Relaxed crystal structures

Si3Te2S (P-3m1), relaxed in r2SCAN+rVV10:
{"group": "P-3m1", "cell": {"a": 3.957, "c": 9.545}, "sites": [["Si", "1a", 0, 0, 0], ["Si", "2d", "1/3", "2/3", 0.3582], ["Te", "2d", "1/3", "2/3", 0.8196], ["S", "1b", 0, 0, 0.5]]}

Ge3Te2S (P-3m1), relaxed in r2SCAN+rVV10:
{"group": "P-3m1", "cell": {"a": 4.075, "c": 9.911}, "sites": [["Ge", "1a", 0, 0, 0], ["Ge", "2d", "1/3", "2/3", 0.3562], ["Te", "2d", "1/3", "2/3", 0.8214], ["S", "1b", 0, 0, 0.5]]}

Si3Te2Se (P-3m1), relaxed in r2SCAN+rVV10:
{"group": "P-3m1", "cell": {"a": 3.999, "c": 9.766}, "sites": [["Si", "1a", 0, 0, 0], ["Si", "2d", "1/3", "2/3", 0.3471], ["Te", "2d", "1/3", "2/3", 0.8256], ["Se", "1b", 0, 0, 0.5]]}

Ge3Te2S (P3m1), relaxed in r2SCAN+rVV10:
{"group": "P3m1", "cell": {"a": 4.046, "c": 10.477}, "sites": [["Ge", "1a", 0, 0, 0], ["Te", "1c", "2/3", "1/3", 0.145], ["Ge", "1b", "1/3", "2/3", 0.3516], ["S", "1a", 0, 0, 0.4576], ["Ge", "1c", "2/3", "1/3", 0.6442], ["Te", "1b", "1/3", "2/3", 0.7895]]}
